Relaxed structures from a DFT study of an N vacancy near the interface of Al2O3 on GaN(0001)

They can include metastable forms and reference structures, such as a clean host or a free molecule. Learned potentials proposed many of the starting structures, and made any amorphous part.

A periodic cell (Al104Ga150H8N149O158, charge -2, net moment 1 μB), relaxed in HSE06:
569
Lattice="11.037 11.47 0 -11.92 11.47 0 -0.3313 -0.3754 23.6772" pbc="T T T"
N -3.617 5.499 0.035
N 0.796 10.092 0.03
N -4.053 16.968 0.041
N 0.353 21.558 0.037
N 2.53 4.002 0.067
N -0.523 4.784 0.104
N 6.965 8.556 0.148
N -3.173 13.926 0.116
N 8.298 13.926 0.108
N 2.086 15.478 0.084
N -0.961 16.257 0.127
N 0.338 1.684 0.182
N 4.753 6.267 0.155
N 1.687 7.064 0.237
N -4.513 8.557 0.15
N -7.57 9.367 0.188
N 3.909 9.369 0.178
N -5.376 11.643 0.236
N 6.099 11.645 0.231
N -0.102 13.16 0.197
N 4.308 17.739 0.17
N -1.431 7.835 0.278
N -2.32 10.89 0.278
N 9.155 10.888 0.279
N 1.245 18.534 0.26
N -1.872 19.303 0.294
Ga -8.931 10.628 0.743
Ga 2.547 10.629 0.739
Ga -6.757 12.954 0.675
Ga 4.72 12.956 0.676
Ga -9.761 13.662 0.693
Ga 1.72 13.666 0.708
Ga -4.56 15.209 0.676
Ga 6.916 15.21 0.673
Ga -7.605 15.942 0.739
Ga -1.001 3.009 0.757
Ga 1.226 5.243 0.783
Ga -1.898 6.006 0.788
Ga -4.919 6.753 0.772
Ga 3.484 7.574 0.806
Ga 0.345 8.358 0.822
Ga -5.806 9.829 0.831
Ga 5.67 9.829 0.825
Ga -0.509 11.338 0.8
Ga -1.44 14.481 0.778
Ga 3.872 15.943 0.755
Ga 0.786 16.715 0.809
Ga -2.34 17.474 0.807
Ga -5.362 18.221 0.768
Ga 3.043 19.046 0.823
Ga -0.098 19.829 0.839
Ga -0.954 22.808 0.797
Ga -2.788 9.083 0.881
Ga 8.685 9.084 0.886
Ga -3.614 12.2 0.856
Ga 7.859 12.201 0.851
N 2.115 2.196 2.656
N -0.977 2.968 2.703
N 4.314 4.491 2.692
N 1.229 5.26 2.719
N -1.867 6.021 2.732
N -4.946 6.792 2.729
N 6.534 6.789 2.723
N 3.442 7.565 2.736
N 0.356 8.334 2.75
N -8.935 10.623 2.706
N 2.542 10.626 2.698
N -0.521 11.376 2.738
N -6.731 12.915 2.662
N 4.745 12.916 2.662
N 1.674 13.676 2.674
N -1.415 14.445 2.726
N -4.521 15.201 2.674
N 6.955 15.202 2.669
N 3.867 15.965 2.715
N 0.788 16.736 2.748
N -0.965 22.843 2.736
N -2.75 9.093 2.801
N 8.723 9.092 2.806
N -5.826 9.857 2.765
N 5.652 9.856 2.756
N -3.627 12.164 2.779
N 7.847 12.162 2.773
N -2.306 17.487 2.756
N 2.998 19.037 2.758
N -0.086 19.803 2.771
Ga 2.556 3.973 3.338
Ga -8.485 12.409 3.344
Ga 2.993 12.406 3.346
Ga -6.28 14.69 3.335
Ga 5.202 14.688 3.336
Ga 0.356 1.7 3.353
Ga -0.542 4.749 3.363
Ga -3.633 5.503 3.358
Ga 4.763 6.274 3.351
Ga 1.676 7.044 3.375
Ga -1.412 7.804 3.388
Ga -4.513 8.571 3.41
Ga 6.955 8.568 3.409
Ga -7.605 9.361 3.377
Ga 3.869 9.357 3.366
Ga 0.8 10.108 3.404
Ga -2.293 10.883 3.405
Ga 9.18 10.885 3.4
Ga -5.408 11.659 3.373
Ga 6.066 11.655 3.37
Ga -0.084 13.167 3.365
Ga -3.191 13.957 3.377
Ga 8.286 13.956 3.366
Ga 2.11 15.449 3.367
Ga -0.977 16.222 3.395
Ga -4.082 16.973 3.367
Ga 4.326 17.747 3.363
Ga 1.234 18.517 3.4
Ga -1.862 19.275 3.396
Ga 0.357 21.586 3.405
N 0.35 1.691 5.305
N 2.555 3.968 5.277
N -0.555 4.74 5.297
N -3.628 5.52 5.305
N 4.76 6.285 5.291
N 1.668 7.031 5.303
N -1.404 7.806 5.328
N -4.5 8.59 5.348
N 6.964 8.583 5.347
N -7.605 9.358 5.325
N 3.867 9.358 5.305
N 0.79 10.097 5.339
N -2.287 10.879 5.346
N 9.185 10.88 5.344
N -5.397 11.655 5.319
N 6.075 11.651 5.313
N -8.492 12.405 5.298
N 2.985 12.409 5.299
N -0.09 13.162 5.318
N -3.178 13.943 5.329
N 8.294 13.937 5.316
N -6.276 14.697 5.291
N 5.203 14.697 5.293
N 2.101 15.457 5.322
N -0.977 16.221 5.346
N -4.076 16.99 5.316
N 4.322 17.764 5.313
N 1.226 18.515 5.345
N -1.856 19.278 5.342
N 0.347 21.576 5.345
Ga 4.308 4.506 5.931
Ga 1.22 5.239 5.93
Ga 3.425 7.562 5.948
Ga 3.878 15.973 5.932
Ga -0.086 -0.081 5.993
Ga 2.106 2.207 5.972
Ga -0.97 2.963 5.969
Ga -4.067 3.742 5.952
Ga -1.859 6.026 5.964
Ga -4.939 6.798 5.956
Ga 6.513 6.793 5.967
Ga -8.041 7.57 5.958
Ga 0.366 8.3 6.005
Ga -2.712 9.084 5.988
Ga 8.74 9.091 5.978
Ga -5.833 9.87 5.965
Ga 5.627 9.866 5.964
Ga -8.928 10.633 5.979
Ga 2.549 10.624 5.978
Ga -0.517 11.376 6
Ga -3.623 12.15 5.967
Ga 7.844 12.151 5.963
Ga -6.732 12.923 5.953
Ga 4.746 12.918 5.953
Ga 1.666 13.67 5.98
Ga -1.408 14.43 5.985
Ga -4.517 15.21 5.959
Ga 0.785 16.732 5.994
Ga -2.315 17.494 5.973
Ga -0.096 19.793 5.992
N 1.187 5.176 7.832
N 2.098 2.191 7.926
N -0.974 2.93 7.918
N -4.062 3.749 7.897
N 4.301 4.524 7.869
N -1.866 6.028 7.904
N -4.931 6.822 7.895
N 6.519 6.814 7.909
N -8.048 7.581 7.904
N 3.421 7.579 7.864
N 0.381 8.285 7.936
N -2.689 9.085 7.931
N -5.833 9.883 7.909
N 5.631 9.885 7.902
N -8.939 10.631 7.924
N 2.541 10.637 7.913
N -11.994 11.371 7.945
N -0.502 11.37 7.946
N -3.617 12.142 7.915
N 7.846 12.136 7.91
N -6.742 12.929 7.897
N 4.736 12.931 7.896
N 1.658 13.679 7.935
N -1.4 14.423 7.941
N -4.513 15.215 7.905
N 3.873 15.992 7.873
N -2.321 17.492 7.92
N -0.094 19.785 7.942
N -3.159 20.559 7.924
N 0.775 16.737 7.961
Ga -2.745 2.452 8.537
Ga 2.542 3.995 8.541
Ga -6.699 6.31 8.495
Ga 4.718 6.328 8.53
Ga -4.473 8.621 8.525
Ga 6.966 8.617 8.519
Ga -7.603 9.373 8.543
Ga -3.187 13.93 8.541
Ga -6.305 14.725 8.511
Ga 5.199 14.714 8.506
Ga 2.132 15.454 8.546
Ga 0.348 1.675 8.621
Ga -0.571 4.736 8.554
Ga -3.618 5.54 8.562
Ga -1.354 7.781 8.625
Ga 3.851 9.345 8.55
Ga 0.81 10.05 8.622
Ga -10.684 10.089 8.612
Ga -2.267 10.876 8.581
Ga 9.191 10.881 8.575
Ga -5.401 11.681 8.552
Ga 6.064 11.671 8.559
Ga -8.499 12.413 8.586
Ga 2.982 12.4 8.587
Ga -0.087 13.132 8.633
Ga -1.02 16.22 8.578
Ga -4.097 17.008 8.567
Ga 1.24 18.532 8.577
Ga -1.858 19.26 8.585
Ga 1.677 6.934 8.692
N -6.686 6.344 10.416
N 6.994 8.676 10.45
N -6.319 14.763 10.438
N 5.198 14.753 10.428
N -2.752 2.452 10.47
N 2.547 4.03 10.498
N -0.674 4.702 10.513
N -3.658 5.558 10.52
N 4.682 6.396 10.454
N -4.455 8.684 10.454
N -7.613 9.398 10.483
N 3.902 9.468 10.473
N -2.249 10.901 10.526
N 9.223 10.887 10.522
N -5.426 11.737 10.494
N 6.058 11.749 10.507
N -8.532 12.427 10.539
N 2.963 12.44 10.54
N -3.19 13.948 10.475
N 2.16 15.472 10.506
N -1.051 16.227 10.549
N -4.137 17.027 10.526
N -1.846 19.228 10.538
N 0.343 1.638 10.62
N -1.311 7.77 10.57
N -10.667 10.027 10.577
N 0.83 10.038 10.564
N -0.094 13.125 10.626
N 1.262 18.514 10.56
Ga 1.137 5.442 10.864
Ga -4.072 3.743 11.046
Ga 0.776 16.702 10.999
Ga -1.013 2.932 11.128
Ga 4.314 4.612 11.067
Ga -4.945 6.893 11.075
Ga 6.441 6.896 11.077
Ga -7.979 7.608 11.083
Ga -2.625 9.099 11.089
Ga 8.773 9.112 11.087
Ga -5.82 9.937 11.056
Ga 5.65 9.947 11.057
Ga -1.451 14.408 11.135
Ga -4.553 15.209 11.051
Ga 3.943 16.049 11.069
Ga 2.106 2.278 11.194
Ga 3.271 7.742 11.189
Ga -8.933 10.643 11.204
Ga 2.548 10.642 11.198
Ga -3.628 12.152 11.161
Ga 7.845 12.154 11.166
Ga -6.774 13.013 11.151
Ga 4.711 13.02 11.165
Ga 1.68 13.707 11.203
Ga -0.1 19.718 11.246
Ga -1.903 6.048 11.252
Ga -11.982 11.284 11.284
Ga -0.481 11.253 11.278
Ga -2.406 17.498 11.263
Ga 0.684 8.116 11.383
H -3.594 12.142 12.702
H 7.909 12.109 12.706
O 1.064 5.03 12.778
O -4.884 7.417 12.843
O 6.642 7.386 12.841
O 0.641 16.518 12.831
O -7.588 7.535 12.886
O 4.007 7.533 12.918
O -2.402 9.009 12.939
O -6.13 10.02 12.872
O 5.407 10.001 12.889
O -7.067 13.348 12.945
O 4.355 13.463 12.932
O -4.608 14.857 12.877
O 6.878 14.862 12.876
O -7.176 16.225 12.933
O 4.327 16.279 12.919
O -2.816 20.442 12.919
O 1.839 2.458 13.055
O -1.092 2.991 13.079
O -2.455 6.151 13.128
O -0.217 10.75 13.1
O -8.913 10.859 13.096
O 2.599 10.886 13.11
O 1.395 13.961 13.05
O -1.533 14.493 13.075
O -2.856 17.605 13.139
O -0.674 22.193 13.088
O -0.204 19.344 13.164
O 0.174 7.893 13.38
Al 0.503 3.613 13.75
Al -3.313 7.701 13.665
Al -6.328 14.761 13.737
Al 5.167 14.811 13.738
Al -3.733 19.147 13.662
Al -6.17 8.411 13.803
Al 5.362 8.376 13.806
Al 0.058 15.074 13.783
Al -2.751 2.911 13.877
Al 4.055 6.092 13.912
Al 0.843 6.365 13.902
Al 4.211 10.849 13.919
Al -7.294 10.93 13.916
Al -3.201 14.378 13.877
Al 3.593 17.57 13.913
Al 0.391 17.862 13.933
Al -0.886 9.256 14.048
Al -1.329 20.698 14.055
Al -10.34 11.158 14.303
Al 1.154 11.208 14.313
Al 2.395 13.925 14.534
Al -9.122 13.885 14.56
O 2.442 6.182 14.743
O -0.304 5.239 14.818
O -3.267 12.811 14.757
O 8.196 12.811 14.753
O -0.733 16.723 14.828
O 1.986 17.69 14.75
Al -2.154 5.747 14.895
O -4.515 8.64 14.868
O 6.996 8.607 14.862
Al -2.576 17.204 14.916
O -7.226 9.449 14.96
O 4.301 9.408 14.981
O -6.393 11.945 15.035
O 5.057 11.952 14.998
O -7.8 15.015 15.017
O 3.675 15.106 15.007
O 5.113 6.827 15.095
O -6.402 6.889 15.066
O -1.931 7.613 15.134
O -0.044 12.334 15.136
O -2.27 19.092 15.109
O 0.407 0.79 15.168
O -2.52 4.028 15.181
O -2.01 10.259 15.233
O 9.449 10.251 15.211
O -8.898 12.235 15.244
O -5.265 14.451 15.228
O 6.193 14.456 15.231
O -2.939 15.486 15.184
O 0.272 21.116 15.236
O 0.755 9.756 15.294
O 2.555 12.296 15.265
O 1.315 3.162 15.366
Al -1.773 11.991 15.364
Al 9.692 11.979 15.353
O 0.904 14.674 15.368
Al -4.898 12.65 15.593
Al 6.556 12.649 15.573
O -3.975 5.936 15.7
O -4.366 17.409 15.692
Al -3.496 9.641 15.941
Al 7.976 9.637 15.94
Al -4.977 7.337 16.124
Al 6.515 7.315 16.133
Al -4.021 4.221 16.299
Al -4.448 15.686 16.294
Al 2.422 6.469 16.491
O 7.244 11.087 16.535
Al -7.427 12.318 16.505
Al 4.029 12.319 16.488
Al 1.989 17.969 16.5
Al 0.605 1.962 16.631
Al -0.17 5.031 16.605
Al -7.406 9.168 16.643
O -4.211 11.099 16.551
Al 0.188 13.457 16.625
Al -0.583 16.526 16.621
Al 4.069 9.144 16.658
Al -7.56 15.42 16.732
Al 3.909 15.442 16.735
O -1.164 1.419 16.84
O -8.893 8.228 16.836
O 2.575 8.204 16.841
O 0.775 6.407 16.946
Al 0.995 9.143 16.897
O -1.583 12.899 16.856
O 0.323 17.951 16.91
Al 0.539 20.582 16.887
O -1.744 5.815 16.981
Al -1.879 7.597 17.016
O -2.168 17.292 16.976
Al -2.292 19.074 17.015
O -3.515 8.299 17.114
O 7.986 8.282 17.094
O -5.767 12.907 17.213
O 5.692 12.893 17.192
O -8.1 13.835 17.316
O 3.379 13.855 17.3
O 3.258 5.213 17.418
O -6.159 8.065 17.353
O 5.336 8.06 17.36
O -0.688 8.861 17.435
O 3.958 10.749 17.448
O -5.986 15.976 17.384
O 5.479 15.98 17.395
O 2.798 16.702 17.421
O -1.143 20.362 17.441
O -0.056 3.53 17.517
O -7.505 10.754 17.462
O -0.463 15.023 17.519
O -2.978 3.809 17.781
O -3.402 15.285 17.779
Al -1.909 2.455 18.021
Al -2.346 13.925 18.03
Al -4.765 11.831 18.07
Al 6.701 11.828 18.055
O -10.441 12.858 18.119
O 1.059 12.875 18.124
O -9.927 9.856 18.479
O 1.564 9.864 18.492
Al -2.413 5.347 18.698
O 8.048 12.644 18.744
Al -2.846 16.823 18.698
O -3.42 12.651 18.759
O -1.782 7.215 19.016
Al -8.594 13.802 19.005
Al 2.864 13.803 18.982
O -2.214 18.691 19.012
Al -6.414 7.685 19.063
Al 5.071 7.681 19.069
Al -1.203 9.291 19.108
Al -1.652 20.763 19.121
O -5.568 10.79 19.245
O 5.899 10.791 19.236
Al -10.399 11.451 19.206
Al 1.087 11.459 19.209
Al -6.018 16.111 19.205
Al 5.45 16.112 19.212
O 2.135 3.675 19.347
Al 4.078 10.654 19.342
O -0.63 11.013 19.303
O -1.08 22.481 19.323
Al 0.307 3.452 19.381
Al 2.93 5.322 19.36
O -6.831 6.019 19.431
O 4.655 6.013 19.431
O -7.739 8.816 19.433
O 3.744 8.812 19.426
O -2.789 10.116 19.368
O 8.678 10.114 19.366
Al -7.39 10.653 19.351
Al -0.13 14.935 19.388
O 1.692 15.157 19.354
Al 2.487 16.799 19.375
O -0.928 2.186 19.512
O -0.776 4.944 19.477
O 1.68 6.644 19.479
O -1.356 13.663 19.514
O -1.21 16.426 19.47
O 1.232 18.119 19.472
O -8.531 12.073 19.6
O 2.95 12.082 19.599
O -3.941 5.202 19.713
Al 1.94 8.446 19.654
Al -2.057 11.964 19.679
Al 9.408 11.964 19.676
O -7.098 14.747 19.69
O 4.363 14.752 19.691
O -4.373 16.674 19.711
Al 1.496 19.923 19.656
Al -0.193 6.659 19.807
Al -0.636 18.136 19.823
O -4.992 8.099 19.945
O 6.494 8.1 19.945
Al -4.363 9.683 19.862
Al 7.104 9.693 19.867
O 0.114 8.5 20.08
O -0.329 19.974 20.09
O -10.341 11.19 21.138
O 1.134 11.199 21.137
O 0.541 3.612 21.307
O 3.054 5.128 21.295
O -7.501 10.624 21.321
O 3.971 10.627 21.315
O 0.1 15.093 21.318
O 2.605 16.608 21.308
O -2.598 12.098 21.413
O 8.865 12.096 21.409
O -5.178 13.568 21.354
O 6.286 13.569 21.352
O -9.441 8.657 21.475
O 2.037 8.662 21.469
O -8.514 13.752 21.538
O -6.105 16.248 21.535
O 5.364 16.25 21.536
O -2.52 3.855 21.584
O -0.692 6.32 21.554
O -4.235 9.756 21.633
O 7.234 9.761 21.636
O 2.958 13.757 21.553
Al -6.67 14.417 21.569
Al 4.795 14.419 21.566
O -2.951 15.327 21.592
O -1.135 17.79 21.565
Al -3.875 5.131 21.653
O -3.459 6.923 21.726
O 4.828 7.647 21.741
O -1.448 9.264 21.74
Al -8.756 11.923 21.673
Al 2.72 11.929 21.675
Al -4.31 16.601 21.657
O -3.898 18.392 21.73
O -1.896 20.731 21.746
O -6.651 7.646 21.751
Al 0.475 9.598 21.762
Al 0.032 21.065 21.767
Al 2.239 3.641 21.857
Al -0.87 4.519 21.892
Al -4.848 8.07 21.891
Al 6.631 8.07 21.89
Al -3.566 13.604 21.907
Al 7.9 13.605 21.901
Al 1.796 15.117 21.873
Al -1.307 15.991 21.919
Al 4.482 5.898 21.971
Al -7.815 9.008 22.009
Al 3.663 9.01 22.003
Al 4.037 17.37 21.986
Al -1.848 7.526 22.131
Al -2.712 10.475 22.138
Al 8.759 10.475 22.139
Al -2.291 18.996 22.147
H -0.014 1.285 22.841
H 1.35 6.718 22.897
H -5.67 11.235 22.895
H 5.803 11.24 22.89
H -0.455 12.766 22.856
H 0.909 18.185 22.919
N -8.823 11.981 23.647
N -6.656 14.334 23.647
N 2.653 11.985 23.65
N 4.817 14.339 23.653
